Relaxed structures from a DFT study of HfCp(NMe2)3 adsorbed on β-Si3N4(0001) with 6.0 NH2 and 6.0 NH per nm²

They can include metastable forms and reference structures, such as a clean host or a free molecule. Learned potentials proposed many of the starting structures, and made any amorphous part.

A slab (C11H68HfN72Si45), relaxed in r2SCAN+rVV10 with the first 60 atoms held:
197
Lattice="13.1581 0 0 -6.5791 11.3953 0 0 0 33" pbc="T T F"
H 10.907 0.976 5
H 6.859 1.361 5
H 1.971 1.461 5
H 4.328 4.775 5
H 0.28 5.159 5
H 8.55 5.26 5
H -2.251 8.573 5
H 6.859 8.957 5
H 1.971 9.058 5
H 4.546 1.866 5.36
H -0.657 2.727 5.36
H 9.268 3.005 5.359
H -2.033 5.664 5.36
H 5.922 6.525 5.36
H 2.689 6.803 5.359
H 4.546 9.463 5.36
H -0.657 10.323 5.36
H -3.89 10.602 5.359
N 8.772 0 6.197
Si 10.487 0.212 6.197
Si 7.731 1.379 6.197
Si 1.52 2.207 6.197
N -0.203 2.392 6.197
N 4.609 2.426 6.197
N 8.752 2.779 6.197
N 2.193 3.798 6.197
Si 3.908 4.011 6.197
Si 1.152 5.177 6.197
Si 8.099 6.006 6.197
N -1.97 6.225 6.197
N 6.376 6.191 6.197
N 2.173 6.577 6.197
N -4.386 7.597 6.197
Si -2.672 7.809 6.197
Si 7.731 8.975 6.197
Si 1.52 9.804 6.197
N -0.203 9.989 6.197
N 4.609 10.023 6.197
N -4.406 10.375 6.197
N 4.386 0 7.649
N 10.985 1.02 7.649
N 1.97 1.372 7.649
N 6.782 1.406 7.649
Si 5.059 1.591 7.649
Si -1.152 2.42 7.649
Si 9.251 3.586 7.649
N -2.193 3.799 7.649
N 4.406 4.818 7.649
N 0.203 5.205 7.649
N 8.549 5.171 7.649
Si -1.52 5.389 7.649
Si 5.427 6.218 7.649
Si 2.672 7.384 7.649
N 4.386 7.597 7.649
N -2.173 8.617 7.649
N 1.97 8.969 7.649
N 6.782 9.003 7.649
Si 5.059 9.188 7.649
Si -1.152 10.017 7.649
Si -3.908 11.183 7.649
N 8.772 0 9.133
Si 10.493 0.201 9.103
Si 7.737 1.39 9.102
Si 1.506 2.206 9.104
N -0.219 2.392 9.095
N 4.616 2.412 9.096
N 8.76 2.791 9.094
N 2.193 3.797 9.134
Si 3.914 3.998 9.103
Si 1.159 5.189 9.103
Si 8.085 6.006 9.102
N -1.962 6.212 9.094
N 6.36 6.189 9.094
N 2.181 6.59 9.095
N -4.386 7.597 9.131
Si -2.665 7.797 9.101
Si 7.738 8.987 9.101
Si 1.506 9.805 9.102
N -0.219 9.989 9.095
N 4.616 10.01 9.094
N -4.399 10.389 9.094
N 10.993 1.002 10.559
N 1.947 1.375 10.562
N 6.793 1.42 10.556
Si 5.072 1.586 10.558
Si -1.162 2.41 10.558
Si 9.247 3.601 10.555
N -2.193 3.799 10.647
N 4.412 4.799 10.558
N 0.217 5.221 10.557
N 8.532 5.173 10.555
Si -1.503 5.385 10.555
Si 5.417 6.205 10.556
Si 2.668 7.4 10.556
N 4.387 7.596 10.646
N -2.166 8.598 10.556
N 1.951 8.972 10.557
N 6.793 9.017 10.553
Si 5.074 9.183 10.554
Si -1.163 10.005 10.556
Si -3.914 11.197 10.556
N -2.195 11.394 10.65
N -0.158 2.433 11.941
N 4.554 2.448 11.94
N 8.755 2.724 11.937
N -2.021 6.247 11.937
N 6.424 6.22 11.935
N 2.18 6.524 11.939
N -0.158 10.017 11.939
N 4.556 10.045 11.936
N -4.398 10.306 11.935
Si 10.476 0.225 12.02
Si 7.724 1.363 12.017
Si 1.537 2.214 12.027
Si 3.899 4.026 12.024
Si 1.145 5.167 12.022
Si 8.117 6.004 12.019
Si -2.682 7.82 12.016
Si 7.72 8.948 12.015
Si 1.536 9.805 12.02
N 8.771 0 12.185
N 2.193 3.803 12.193
N -4.384 7.592 12.181
H 4.132 1.817 12.621
H 9.51 2.682 12.621
H -0.495 3.123 12.613
H -2.443 5.614 12.615
H 2.939 6.475 12.619
H 6.091 6.903 12.616
H 4.129 9.412 12.612
H -3.623 10.234 12.593
H -0.497 10.695 12.621
H 1.78 0.374 13.425
N 10.922 1.125 13.427
N 2.08 1.341 13.415
N 6.72 1.298 13.424
N 4.357 4.929 13.423
N 0.13 5.116 13.42
N 8.678 5.174 13.429
N -2.241 8.722 13.429
N 6.707 8.868 13.41
N 2.098 8.974 13.428
H 11.9 1.349 13.547
H 6.053 2.048 13.545
H 5.337 5.149 13.528
H -0.548 5.859 13.517
H 6.016 9.597 13.516
H 8.363 4.225 13.567
H 1.794 8.02 13.562
H -1.257 8.914 13.558
H 10.5 0.807 14.289
H 7.222 1.109 14.281
H 1.923 1.772 14.321
H 3.956 4.596 14.289
H 0.612 4.94 14.29
H 8.612 5.714 14.28
H -2.665 8.377 14.28
H 7.199 8.704 14.278
H 2.04 9.508 14.283
H 2.182 3.818 15.05
H -3.764 10.514 14.96
H -0.091 2.711 15.134
H 4.265 1.115 15.411
H -6.343 11.085 15.446
C -4.289 10.346 15.89
H 5.532 2.16 16.051
C 2.248 3.618 16.133
H 5.687 0.396 16.184
C 4.971 1.232 16.241
C 0.104 2.584 16.211
C -5.652 10.648 16.152
H 3.304 3.519 16.392
N 1.517 2.423 16.5
H -0.47 1.721 16.555
H 1.855 4.51 16.649
H -0.309 3.473 16.713
C -3.732 9.79 17.064
H -2.706 9.477 17.191
Hf 2.311 0.83 17.543
N 4.291 1.284 17.52
C -5.929 10.287 17.488
H 6.283 10.405 17.997
C -4.738 9.766 18.055
H 5.769 2.421 18.509
C 5.217 1.474 18.612
H 5.967 0.669 18.654
H 2.569 3.116 19.033
H -4.616 9.407 19.065
N 1.779 1.202 19.473
H 4.688 1.49 19.565
C 2.037 2.59 19.832
H 1.105 3.139 20.028
H -5.728 10.899 20.283
C 1.105 0.526 20.555
H 2.66 2.657 20.737
H 0.173 1.043 20.831
H 1.729 0.491 21.46

A slab (C11H68HfN72Si45), relaxed in r2SCAN+rVV10 with the first 60 atoms held:
197
Lattice="13.1581 0 0 -6.5791 11.3953 0 0 0 33" pbc="T T F"
H 10.907 0.976 5
H 6.859 1.361 5
H 1.971 1.461 5
H 4.328 4.775 5
H 0.28 5.159 5
H 8.55 5.26 5
H -2.251 8.573 5
H 6.859 8.957 5
H 1.971 9.058 5
H 4.546 1.866 5.36
H -0.657 2.727 5.36
H 9.268 3.005 5.359
H -2.033 5.664 5.36
H 5.922 6.525 5.36
H 2.689 6.803 5.359
H 4.546 9.463 5.36
H -0.657 10.323 5.36
H -3.89 10.602 5.359
N 8.772 0 6.197
Si 10.487 0.212 6.197
Si 7.731 1.379 6.197
Si 1.52 2.207 6.197
N -0.203 2.392 6.197
N 4.609 2.426 6.197
N 8.752 2.779 6.197
N 2.193 3.798 6.197
Si 3.908 4.011 6.197
Si 1.152 5.177 6.197
Si 8.099 6.006 6.197
N -1.97 6.225 6.197
N 6.376 6.191 6.197
N 2.173 6.577 6.197
N -4.386 7.597 6.197
Si -2.672 7.809 6.197
Si 7.731 8.975 6.197
Si 1.52 9.804 6.197
N -0.203 9.989 6.197
N 4.609 10.023 6.197
N -4.406 10.375 6.197
N 4.386 0 7.649
N 10.985 1.02 7.649
N 1.97 1.372 7.649
N 6.782 1.406 7.649
Si 5.059 1.591 7.649
Si -1.152 2.42 7.649
Si 9.251 3.586 7.649
N -2.193 3.799 7.649
N 4.406 4.818 7.649
N 0.203 5.205 7.649
N 8.549 5.171 7.649
Si -1.52 5.389 7.649
Si 5.427 6.218 7.649
Si 2.672 7.384 7.649
N 4.386 7.597 7.649
N -2.173 8.617 7.649
N 1.97 8.969 7.649
N 6.782 9.003 7.649
Si 5.059 9.188 7.649
Si -1.152 10.017 7.649
Si -3.908 11.183 7.649
N 8.772 0.001 9.131
Si 10.494 0.201 9.102
Si 7.737 1.39 9.101
Si 1.505 2.207 9.102
N -0.219 2.392 9.095
N 4.616 2.413 9.095
N 8.759 2.792 9.095
N 2.192 3.798 9.13
Si 3.913 3.999 9.102
Si 1.159 5.189 9.102
Si 8.085 6.006 9.102
N -1.963 6.211 9.094
N 6.36 6.191 9.095
N 2.181 6.59 9.095
N -4.386 7.597 9.132
Si -2.665 7.797 9.102
Si 7.738 8.987 9.102
Si 1.506 9.805 9.102
N -0.219 9.989 9.095
N 4.618 10.011 9.096
N -4.399 10.389 9.095
N 10.992 1.003 10.556
N 1.95 1.375 10.557
N 6.792 1.417 10.554
Si 5.072 1.589 10.558
Si -1.161 2.409 10.558
Si 9.245 3.601 10.557
N -2.194 3.797 10.649
N 4.409 4.804 10.554
N 0.215 5.219 10.555
N 8.531 5.174 10.556
Si -1.505 5.384 10.555
Si 5.416 6.207 10.556
Si 2.669 7.401 10.555
N 4.388 7.599 10.65
N -2.168 8.598 10.556
N 1.954 8.974 10.555
N 6.795 9.017 10.558
Si 5.076 9.186 10.559
Si -1.165 10.004 10.557
Si -3.913 11.198 10.557
N 4.385 0.001 10.653
N -0.156 2.425 11.944
N 4.565 2.458 11.941
N 8.749 2.724 11.937
N -2.018 6.248 11.936
N 6.421 6.213 11.939
N 2.174 6.527 11.936
N -0.156 10.017 11.936
N 4.566 10.053 11.943
N -4.4 10.313 11.937
Si 10.474 0.229 12.017
Si 7.723 1.359 12.012
Si 1.542 2.212 12.023
Si 3.895 4.03 12.018
Si 1.144 5.167 12.017
Si 8.116 6.003 12.021
Si -2.681 7.82 12.02
Si 7.724 8.954 12.02
Si 1.538 9.803 12.018
N 2.191 3.803 12.181
N 8.772 7.593 12.186
N 2.192 11.393 12.18
H 4.136 1.829 12.621
H 9.506 2.675 12.619
H -0.488 3.12 12.613
H -2.427 5.615 12.622
H 2.929 6.481 12.62
H 6.078 6.887 12.622
H 4.149 9.42 12.625
H -3.628 10.249 12.601
H -0.496 10.689 12.622
N 10.902 1.15 13.416
N 6.721 1.295 13.428
N 2.12 1.359 13.407
N 4.317 4.939 13.427
N 0.143 5.108 13.425
N 8.677 5.173 13.429
N -2.237 8.726 13.417
N 6.726 8.886 13.43
N 2.098 8.975 13.429
H 1.824 0.396 13.481
H 11.877 1.39 13.525
H 6.075 2.065 13.544
H 8.364 4.223 13.573
H 5.295 5.138 13.581
H -0.518 5.861 13.55
H 1.784 8.024 13.561
H -1.261 8.937 13.559
H 6.061 9.629 13.587
H 10.505 0.816 14.283
H 7.253 1.14 14.274
H 2.033 1.829 14.3
H 3.868 4.605 14.27
H 0.647 4.914 14.28
H 8.642 5.712 14.283
H -2.689 8.463 14.281
H 7.194 8.606 14.28
H 2.02 9.511 14.282
H 4.643 0.039 14.986
H -0.168 0.45 15.138
H 0.205 2.891 15.21
H -4.332 10.298 15.241
H 5.39 3.633 15.595
H 5.618 1.907 15.869
C -2.348 11.042 15.906
C -3.615 10.432 16.038
C -0.002 0.501 16.225
C 0.534 2.814 16.257
C 5.371 2.844 16.361
H 1.318 3.559 16.419
N 1.011 1.477 16.567
H 6.851 10.899 16.568
H 12.191 0.756 16.689
H -0.329 3.091 16.882
H 3.651 4.837 16.86
N 4.084 2.763 17.02
H 6.174 3.08 17.079
C -1.733 11.043 17.183
H 5.817 0.057 17.42
Hf 2.844 1.174 17.423
C -3.789 10.063 17.392
C 3.766 4.05 17.622
H -4.661 9.59 17.823
C -2.622 10.439 18.103
H 2.842 3.998 18.2
H 4.566 4.378 18.303
H 0.272 1.515 19.235
H -2.449 10.299 19.159
N 2.358 1.595 19.361
H 4.397 1.753 19.848
C 1.057 1.6 19.989
C 3.417 1.739 20.336
H 0.889 2.53 20.554
H 0.939 0.769 20.702
H 3.321 2.679 20.9
H 3.421 0.919 21.072

A slab (C11H68HfN72Si45), relaxed in r2SCAN+rVV10 with the first 60 atoms held:
197
Lattice="13.1581 0 0 -6.5791 11.3953 0 0 0 33" pbc="T T F"
H 10.907 0.976 5
H 6.859 1.361 5
H 1.971 1.461 5
H 4.328 4.775 5
H 0.28 5.159 5
H 8.55 5.26 5
H -2.251 8.573 5
H 6.859 8.957 5
H 1.971 9.058 5
H 4.546 1.866 5.36
H -0.657 2.727 5.36
H 9.268 3.005 5.359
H -2.033 5.664 5.36
H 5.922 6.525 5.36
H 2.689 6.803 5.359
H 4.546 9.463 5.36
H -0.657 10.323 5.36
H -3.89 10.602 5.359
N 8.772 0 6.197
Si 10.487 0.212 6.197
Si 7.731 1.379 6.197
Si 1.52 2.207 6.197
N -0.203 2.392 6.197
N 4.609 2.426 6.197
N 8.752 2.779 6.197
N 2.193 3.798 6.197
Si 3.908 4.011 6.197
Si 1.152 5.177 6.197
Si 8.099 6.006 6.197
N -1.97 6.225 6.197
N 6.376 6.191 6.197
N 2.173 6.577 6.197
N -4.386 7.597 6.197
Si -2.672 7.809 6.197
Si 7.731 8.975 6.197
Si 1.52 9.804 6.197
N -0.203 9.989 6.197
N 4.609 10.023 6.197
N -4.406 10.375 6.197
N 4.386 0 7.649
N 10.985 1.02 7.649
N 1.97 1.372 7.649
N 6.782 1.406 7.649
Si 5.059 1.591 7.649
Si -1.152 2.42 7.649
Si 9.251 3.586 7.649
N -2.193 3.799 7.649
N 4.406 4.818 7.649
N 0.203 5.205 7.649
N 8.549 5.171 7.649
Si -1.52 5.389 7.649
Si 5.427 6.218 7.649
Si 2.672 7.384 7.649
N 4.386 7.597 7.649
N -2.173 8.617 7.649
N 1.97 8.969 7.649
N 6.782 9.003 7.649
Si 5.059 9.188 7.649
Si -1.152 10.017 7.649
Si -3.908 11.183 7.649
N 8.772 0.001 9.134
Si 10.493 0.2 9.102
Si 7.737 1.391 9.104
Si 1.506 2.208 9.101
N -0.218 2.392 9.094
N 4.618 2.413 9.095
N 8.76 2.792 9.095
N 2.193 3.799 9.131
Si 3.914 3.999 9.102
Si 1.159 5.189 9.102
Si 8.085 6.006 9.103
N -1.963 6.212 9.094
N 6.361 6.191 9.094
N 2.18 6.591 9.094
N -4.386 7.597 9.133
Si -2.664 7.798 9.102
Si 7.738 8.987 9.102
Si 1.506 9.805 9.103
N -0.219 9.991 9.095
N 4.617 10.01 9.094
N -4.398 10.389 9.095
N 10.995 1 10.556
N 1.952 1.376 10.556
N 6.796 1.425 10.563
Si 5.075 1.59 10.559
Si -1.163 2.409 10.554
Si 9.248 3.601 10.557
N -2.192 3.798 10.646
N 4.413 4.801 10.553
N 0.214 5.219 10.555
N 8.529 5.172 10.558
Si -1.505 5.386 10.555
Si 5.416 6.208 10.554
Si 2.666 7.401 10.556
N 4.385 7.596 10.645
N -2.167 8.601 10.556
N 1.951 8.974 10.558
N 6.795 9.018 10.557
Si 5.074 9.182 10.555
Si -1.162 10.008 10.558
Si -3.911 11.198 10.556
N 4.386 0.003 10.652
N -0.155 2.429 11.935
N 4.549 2.455 11.94
N 8.768 2.719 11.942
N -2.02 6.25 11.936
N 6.422 6.226 11.936
N 2.174 6.523 11.937
N -0.155 10.026 11.939
N 4.559 10.041 11.938
N -4.404 10.324 11.94
Si 10.484 0.222 12.02
Si 7.73 1.361 12.025
Si 1.537 2.213 12.015
Si 3.892 4.035 12.018
Si 1.142 5.164 12.019
Si 8.115 6.009 12.019
Si -2.683 7.823 12.016
Si 7.723 8.962 12.02
Si 1.539 9.806 12.025
N 8.779 -0.001 12.193
N 2.19 3.801 12.18
N -4.387 7.598 12.184
H 4.106 1.821 12.605
H 9.539 2.66 12.608
H -0.491 3.114 12.612
H -2.434 5.618 12.621
H 2.933 6.468 12.616
H 6.086 6.912 12.612
H 4.138 9.409 12.618
H -3.646 10.273 12.62
H -0.491 10.703 12.623
N 10.957 1.125 13.414
N 6.71 1.319 13.421
N 2.095 1.382 13.432
H 6.01 2.049 13.447
N 4.325 4.957 13.41
N 0.142 5.093 13.428
N 8.672 5.172 13.426
N -2.239 8.729 13.418
N 6.722 8.89 13.428
N 2.092 8.963 13.428
H 11.94 1.345 13.493
H 8.388 4.21 13.536
H 5.301 5.191 13.518
H 1.791 8.005 13.538
H -1.259 8.937 13.541
H 1.777 0.429 13.551
H -0.523 5.841 13.563
H 6.047 9.629 13.562
H 10.585 0.782 14.288
H 7.186 1.246 14.314
H 1.968 1.918 14.281
H 3.942 4.612 14.28
H 0.647 4.891 14.281
H 8.593 5.69 14.29
H -2.659 8.406 14.279
H 7.213 8.673 14.283
H 2.003 9.481 14.29
H 9.108 2.52 15.045
H 8.854 0.033 15.113
H 4.272 1.996 15.186
H 6.398 3.633 15.173
H -1.293 11.238 15.272
H -0.915 9.595 15.783
C 4.633 2.577 16.024
C 5.754 3.442 16.018
C 8.964 2.502 16.136
H -2.524 10.267 16.1
C -1.45 10.513 16.075
C 8.737 0.132 16.205
H 8.541 3.461 16.438
H 9.741 0.036 16.649
N 8.122 1.4 16.56
H 9.967 2.427 16.582
H 1.551 10.691 16.557
C 4.074 2.6 17.326
C 5.887 3.998 17.31
N -0.967 10.998 17.352
Hf 6.343 1.49 17.569
H 6.651 4.69 17.633
H 3.215 2.033 17.655
C 4.85 3.476 18.12
H -0.547 9.07 18.1
C -1.103 9.981 18.372
H -2.154 9.682 18.512
H 9.022 1.464 19.178
H 4.686 3.708 19.161
H -0.717 10.337 19.327
N 6.955 1.445 19.51
C 8.314 1.493 20.007
H 4.975 1.394 20.227
C 6.001 1.475 20.598
H 8.503 2.408 20.589
H 8.526 0.641 20.67
H 6.072 2.401 21.19
H 6.161 0.635 21.291

A slab (C11H68HfN72Si45), relaxed in r2SCAN+rVV10 with the first 60 atoms held:
197
Lattice="13.1581 0 0 -6.5791 11.3953 0 0 0 33" pbc="T T F"
H 10.907 0.976 5
H 6.859 1.361 5
H 1.971 1.461 5
H 4.328 4.775 5
H 0.28 5.159 5
H 8.55 5.26 5
H -2.251 8.573 5
H 6.859 8.957 5
H 1.971 9.058 5
H 4.546 1.866 5.36
H -0.657 2.727 5.36
H 9.268 3.005 5.359
H -2.033 5.664 5.36
H 5.922 6.525 5.36
H 2.689 6.803 5.359
H 4.546 9.463 5.36
H -0.657 10.323 5.36
H -3.89 10.602 5.359
N 8.772 0 6.197
Si 10.487 0.212 6.197
Si 7.731 1.379 6.197
Si 1.52 2.207 6.197
N -0.203 2.392 6.197
N 4.609 2.426 6.197
N 8.752 2.779 6.197
N 2.193 3.798 6.197
Si 3.908 4.011 6.197
Si 1.152 5.177 6.197
Si 8.099 6.006 6.197
N -1.97 6.225 6.197
N 6.376 6.191 6.197
N 2.173 6.577 6.197
N -4.386 7.597 6.197
Si -2.672 7.809 6.197
Si 7.731 8.975 6.197
Si 1.52 9.804 6.197
N -0.203 9.989 6.197
N 4.609 10.023 6.197
N -4.406 10.375 6.197
N 4.386 0 7.649
N 10.985 1.02 7.649
N 1.97 1.372 7.649
N 6.782 1.406 7.649
Si 5.059 1.591 7.649
Si -1.152 2.42 7.649
Si 9.251 3.586 7.649
N -2.193 3.799 7.649
N 4.406 4.818 7.649
N 0.203 5.205 7.649
N 8.549 5.171 7.649
Si -1.52 5.389 7.649
Si 5.427 6.218 7.649
Si 2.672 7.384 7.649
N 4.386 7.597 7.649
N -2.173 8.617 7.649
N 1.97 8.969 7.649
N 6.782 9.003 7.649
Si 5.059 9.188 7.649
Si -1.152 10.017 7.649
Si -3.908 11.183 7.649
N 8.772 0 9.13
Si 10.492 0.201 9.101
Si 7.738 1.39 9.102
Si 1.506 2.208 9.103
N -0.219 2.392 9.095
N 4.616 2.412 9.095
N 8.76 2.792 9.094
N 2.193 3.798 9.132
Si 3.914 3.998 9.102
Si 1.159 5.189 9.103
Si 8.085 6.007 9.102
N -1.961 6.212 9.096
N 6.36 6.19 9.095
N 2.181 6.59 9.095
N -4.386 7.597 9.131
Si -2.664 7.797 9.102
Si 7.738 8.987 9.101
Si 1.506 9.804 9.102
N -0.219 9.989 9.095
N 4.616 10.01 9.095
N -4.399 10.389 9.095
N 10.988 1.006 10.553
N 1.952 1.375 10.557
N 6.794 1.419 10.555
Si 5.074 1.585 10.555
Si -1.163 2.409 10.556
Si 9.247 3.602 10.555
N 4.411 4.799 10.556
N 0.216 5.218 10.558
N 8.533 5.175 10.555
Si -1.504 5.388 10.56
Si 5.415 6.206 10.557
Si 2.666 7.4 10.557
N -2.166 8.6 10.556
N 1.951 8.972 10.556
N 6.792 9.014 10.554
Si 5.073 9.186 10.558
Si -1.161 10.005 10.559
Si -3.913 11.197 10.557
N -2.192 3.8 10.651
N 4.385 7.598 10.653
N -2.193 11.393 10.65
N -0.158 2.415 11.939
N 4.562 2.448 11.937
N 8.752 2.729 11.937
N 6.423 6.219 11.936
N -2.013 6.255 11.944
N 2.178 6.516 11.938
N -0.154 10.019 11.944
N 4.567 10.056 11.942
N -4.41 10.321 11.938
Si 10.475 0.233 12.017
Si 7.723 1.366 12.018
Si 1.537 2.205 12.022
Si 3.899 4.021 12.02
Si 1.145 5.156 12.021
Si 8.117 6.005 12.018
Si -2.685 7.826 12.018
Si 7.723 8.956 12.013
Si 1.543 9.807 12.022
N 8.771 0.003 12.18
N 2.193 3.794 12.186
N 8.771 7.594 12.18
H 4.15 1.815 12.621
H 9.508 2.681 12.619
H -0.501 3.09 12.621
H -2.432 5.622 12.625
H 2.948 6.455 12.604
H 6.084 6.893 12.621
H 4.138 9.427 12.621
H -3.652 10.27 12.619
H -0.485 10.715 12.613
N 10.895 1.146 13.424
N 6.724 1.3 13.427
N 2.097 1.374 13.43
N 4.345 4.926 13.417
N 0.149 5.087 13.431
N 8.677 5.176 13.429
N -2.258 8.748 13.416
N 6.722 8.888 13.429
N 2.127 8.961 13.408
H 1.827 8 13.503
H -1.284 8.99 13.525
H 6.07 9.653 13.545
H 1.786 0.424 13.571
H 11.872 1.346 13.583
H 6.061 2.05 13.56
H 8.363 4.225 13.562
H 5.323 5.138 13.553
H -0.519 5.827 13.587
H 10.438 0.824 14.266
H 7.225 1.093 14.28
H 2.058 1.912 14.284
H 3.903 4.652 14.283
H 0.617 4.81 14.282
H 8.598 5.712 14.282
H -2.655 8.413 14.283
H 7.255 8.737 14.275
H 2.059 9.446 14.293
H 4.688 7.543 15.055
H -0.144 7.928 15.064
H 0.184 10.379 15.203
H 2.295 6.397 15.251
H 5.331 11.11 15.511
H 5.601 9.41 15.883
C 4.251 7.161 15.967
C 2.985 6.546 16.069
C -0.005 7.953 16.156
C 0.47 10.275 16.261
C 5.327 10.366 16.32
H 0.285 6.953 16.48
N 0.974 8.944 16.549
H 1.22 11.04 16.48
H -0.987 8.173 16.602
H 10.15 0.956 16.738
H -0.426 10.506 16.857
N 4.04 10.291 16.98
H 6.121 10.663 17.026
C 4.825 7.19 17.263
C 2.77 6.198 17.424
Hf 2.81 8.702 17.421
C 10.282 0.201 17.529
H 5.785 7.611 17.524
H 1.888 5.727 17.835
H 9.362 0.157 18.115
H 11.08 0.571 18.191
C 3.913 6.594 18.164
H 4.053 6.471 19.227
H 0.224 9.02 19.206
N 2.305 9.184 19.34
H 4.332 9.437 19.836
C 0.999 9.166 19.96
C 3.35 9.404 20.317
H 0.793 10.111 20.485
H 0.907 8.361 20.707
H 3.211 10.36 20.845
H 3.377 8.613 21.084
